Relaxed structures: P4/mmm TiAlN2(110) [rock salt (100)] on P4/mmm BaNb7O9(001)

1 cell of TiAlN2(110) on 1 of BaNb7O9(001), with [001] along [100]; the film is strained by +1.4% and −0.4% in the plane and +0.0% along its normal. The learned potential PET-MAD placed the film on the substrate, for up to three pairs of terminations. DFT then relaxed up to 6 Å on each side of the interface, with the rest of the substrate held and the rest of the film rigid, and the same atoms of each slab alone.

The interface (6 Al, 1 Ba, 12 N, 7 Nb, 9 O and 6 Ti atoms), relaxed in r2SCAN+rVV10:
41
Lattice="4.1912 0 0 0 4.1912 0 0 0 36" pbc="T T F"
O 2.09 2.096 6.569
Ba 0.002 0.002 6.675
O 2.094 0 8.505
O 0 2.099 8.505
Nb 2.096 2.097 8.616
Nb 4.191 2.093 10.611
Nb 2.098 4.189 10.612
O 0 4.19 10.697
Nb 2.097 2.094 12.739
O 2.097 4.19 12.738
O 0.001 2.091 12.751
Nb 2.097 0.003 14.848
O 0.002 4.19 14.771
Nb 0.001 2.095 14.863
Nb 2.097 2.095 16.749
O 2.097 4.19 16.932
O 0.002 2.093 17.029
Al 0.002 2.095 18.938
N 2.098 2.095 18.959
Ti 2.097 4.191 19.017
N 0.002 4.191 19.143
Al 0.002 0 21.064
N 2.097 0 21.072
N 0.002 2.096 21.117
Ti 2.098 2.095 21.074
Ti 2.098 0 23.106
Al 0.002 2.095 23.133
N 2.098 2.095 23.157
N 0.002 4.191 23.156
Al 0.005 0 25.202
N 2.096 0.001 25.201
N 0.002 2.095 25.213
Ti 2.099 2.096 25.22
N 0.002 4.189 27.239
Ti 2.099 4.19 27.242
Al 0.003 2.095 27.256
N 2.094 2.094 27.282
Al 0.003 0 29.244
Ti 2.098 2.094 29.244
N 0 2.094 29.26
N 2.094 0 29.454

The strained slab of P4/mmm TiAlN2(110) [rock salt (100)] alone (6 Al, 12 N and 6 Ti atoms), relaxed in r2SCAN+rVV10:
24
Lattice="4.1912 0 0 0 4.1912 0 0 0 24" pbc="T T F"
N 2.105 2.097 6.714
N 0.01 0.001 6.904
Ti 2.105 0.001 6.921
Al 0.01 2.097 6.922
Al 0.009 0.001 8.907
N 2.105 0.001 8.885
N 0.01 2.097 8.925
Ti 2.105 2.097 8.896
Ti 2.105 0.001 10.929
N 0.009 0.001 10.964
Al 0.01 2.097 10.971
N 2.105 2.097 10.972
Al 0.012 0.001 13.015
N 2.103 0.002 13.014
N 0.009 2.096 13.026
Ti 2.106 2.098 13.033
Ti 2.106 0 15.055
Al 0.01 2.096 15.069
N 2.101 2.096 15.095
N 0.009 4.191 15.052
Al 0.01 0.002 17.057
N 0.007 2.095 17.073
Ti 2.105 2.095 17.057
N 2.101 0.001 17.267

The interface (6 Al, 1 Ba, 12 N, 7 Nb, 9 O and 6 Ti atoms), relaxed in r2SCAN+rVV10:
41
Lattice="4.1912 0 0 0 4.1912 0 0 0 38.4" pbc="T T F"
O 2.085 0.005 7.526
O 4.185 2.095 7.529
Nb 2.094 2.106 7.657
Nb 4.185 2.099 9.558
Nb 2.093 4.183 9.558
O 4.188 0.003 9.724
O 2.086 0.005 11.746
O 4.187 2.096 11.747
Nb 2.093 2.099 11.78
O 4.186 0 13.828
Nb 2.091 0.001 13.857
Nb 4.185 2.096 13.856
Nb 2.091 2.096 15.822
O 2.091 0.001 15.963
O 4.187 2.096 15.96
Ba 4.186 0.002 17.672
O 2.095 2.092 18.098
Al 2.095 2.091 19.905
N 0 2.089 20.32
N 2.096 4.184 20.437
Ti 0 4.185 20.597
Ti 0.001 2.089 22.47
N 0 4.185 22.53
Al 2.096 4.185 22.461
N 2.096 2.089 22.614
N 0.001 2.089 24.601
Al 2.096 2.089 24.568
Ti 0.001 4.185 24.554
N 2.096 4.184 24.612
Al 2.099 4.184 26.643
N 4.19 4.186 26.642
Ti 0.002 2.09 26.661
N 2.096 2.088 26.654
Al 2.097 2.088 28.697
N 4.188 2.088 28.723
Ti 0.002 4.183 28.683
N 2.096 4.183 28.68
Ti 0.001 2.087 30.685
N 2.094 2.087 30.701
Al 2.097 4.185 30.686
N 4.188 4.184 30.895
